Relaxed surfaces of Cs8Cd9Mg3Te4S12 (Pc)

Miller indices refer to the conventional cell with roughly a = 12.6 Å, b = 12.1 Å, c = 14.6 Å, beta = 90.0°. A slab's termination, or an adsorbate's site, needn't be the most stable one. Unless it was free, the lattice is the bulk crystal's, which may come from another functional.

A (001) slab (18 Cd, 16 Cs, 6 Mg, 24 S and 8 Te atoms), relaxed in r2SCAN+rVV10 with the first 24 atoms held:
72
Lattice="12.0747 0 0 0 12.6447 0 0 0 31.1111" pbc="T T F"
S 10.458 1.49 13.287
S 4.458 1.719 13.278
S 4.442 8.07 13.296
S 7.795 4.46 13.393
S 10.489 7.732 13.354
S 7.741 10.866 13.412
Te 1.562 11.254 13.532
Te 1.606 4.929 13.576
Cs 7.574 1.491 15.364
Cs 7.59 7.865 15.351
Cs 4.827 4.873 15.466
Cs 4.761 11.184 15.495
Cs 1.232 1.72 15.58
Cs 1.259 8.047 15.616
Cs 10.515 4.651 15.704
Cs 10.501 10.994 15.663
Te 4.446 1.768 17.496
Te 4.476 8.056 17.539
S 10.299 1.32 17.671
S 10.32 7.617 17.686
S 1.569 11.293 17.698
S 7.645 4.649 17.789
S 1.581 4.87 17.788
S 7.656 10.955 17.769
Cs 7.301 11.276 8.541
Cs 1.328 4.461 8.768
Cs 1.308 10.764 8.81
Te 7.72 1.885 10.099
Te 7.609 8.019 10.132
S 1.776 1.298 10.381
S 1.772 7.648 10.4
S 10.442 11.34 10.416
S 4.36 4.615 10.514
S 4.423 10.94 10.5
S 10.57 4.898 10.556
Mg 3.455 0.097 11.761
Cd 12.027 0.21 11.755
Cd 6.041 3.265 11.833
Cd 8.776 6.219 11.831
Mg 3.448 6.415 11.774
Cd 0.004 6.488 11.803
Cd 9.527 9.453 11.775
Cd 8.704 0.023 11.892
Cd 2.776 3.107 11.852
Mg 9.474 3.21 11.872
Cd 2.786 9.436 11.855
Cd 6.065 9.537 11.906
Mg 8.625 0.083 19.144
Cd 12.069 0.081 19.089
Cd 9.35 3.165 19.063
Cd 0.035 6.404 19.061
Mg 8.692 6.4 19.079
Cd 9.318 9.472 19.08
Cd 3.279 12.549 19.14
Cd 6.033 3.265 19.172
Cd 3.288 6.198 19.16
Cd 2.506 9.522 19.195
Mg 2.586 3.204 19.263
Cd 6.089 9.631 19.252
S 1.636 1.416 20.581
S 7.681 1.829 20.64
S 1.594 7.697 20.638
S 7.668 7.982 20.636
S 4.28 4.43 20.728
S 4.343 10.832 20.698
Te 10.542 4.914 20.903
Te 10.402 11.28 20.896
Cs 4.698 1.186 22.15
Cs 4.537 7.874 22.146
Cs 7.21 4.879 22.245
Cs 10.866 8.141 22.446
Cs 10.983 1.735 22.472

A (001) slab (18 Cd, 16 Cs, 6 Mg, 24 S and 8 Te atoms), relaxed in r2SCAN+rVV10 with the first 24 atoms held:
72
Lattice="12.0747 0 0 0 12.6447 0 0 0 31.1397" pbc="T T F"
S 10.458 1.49 13.315
S 4.458 1.719 13.307
S 4.442 8.07 13.325
S 7.795 4.46 13.421
S 10.489 7.732 13.383
S 7.741 10.866 13.441
Te 1.606 4.929 13.605
Te 1.562 11.254 13.56
Cs 7.574 1.491 15.393
Cs 7.59 7.865 15.38
Cs 4.827 4.873 15.495
Cs 4.761 11.184 15.523
Cs 1.232 1.72 15.608
Cs 1.259 8.047 15.645
Cs 10.515 4.651 15.733
Cs 10.501 10.994 15.691
Te 4.446 1.768 17.524
Te 4.476 8.056 17.568
S 10.299 1.32 17.7
S 10.32 7.617 17.715
S 1.569 11.293 17.727
S 7.645 4.649 17.817
S 1.581 4.87 17.816
S 7.656 10.955 17.797
Cs 7.289 4.968 8.545
Cs 1.292 4.443 8.848
Cs 1.356 10.786 8.779
Te 7.653 1.739 10.127
Te 7.698 8.184 10.173
S 1.807 1.35 10.408
S 1.744 7.6 10.431
S 4.433 4.643 10.545
S 10.437 4.91 10.532
S 4.352 10.915 10.525
S 10.573 11.358 10.467
Mg 3.454 0.085 11.778
Cd 0.001 0.245 11.803
Mg 3.451 6.43 11.813
Cd 12.031 6.452 11.813
Cd 9.635 9.514 11.819
Cd 2.804 3.12 11.894
Cd 6.062 3.178 11.898
Mg 9.421 3.169 11.883
Cd 8.721 6.309 11.927
Cd 2.762 9.425 11.87
Cd 6.045 9.63 11.898
Cd 8.756 12.573 11.861
Mg 8.695 0.069 19.089
Cd 0.048 0.162 19.068
Cd 9.295 3.15 19.126
Cd 12.054 6.325 19.145
Cd 9.37 9.487 19.073
Cd 3.268 6.195 19.167
Mg 8.619 6.416 19.188
Cd 6.032 9.632 19.223
Cd 3.302 12.55 19.189
Mg 2.62 3.213 19.26
Cd 6.075 3.279 19.263
Cd 2.458 9.517 19.251
S 1.631 1.46 20.601
S 7.653 1.636 20.652
S 4.29 4.439 20.711
S 1.609 7.657 20.671
S 7.702 8.183 20.676
S 4.335 10.833 20.786
Te 10.593 11.247 20.884
Te 10.344 4.952 20.972
Cs 4.705 7.516 22.116
Cs 4.547 1.506 22.228
Cs 7.276 11.206 22.299
Cs 10.931 1.807 22.464
Cs 10.934 8.075 22.503
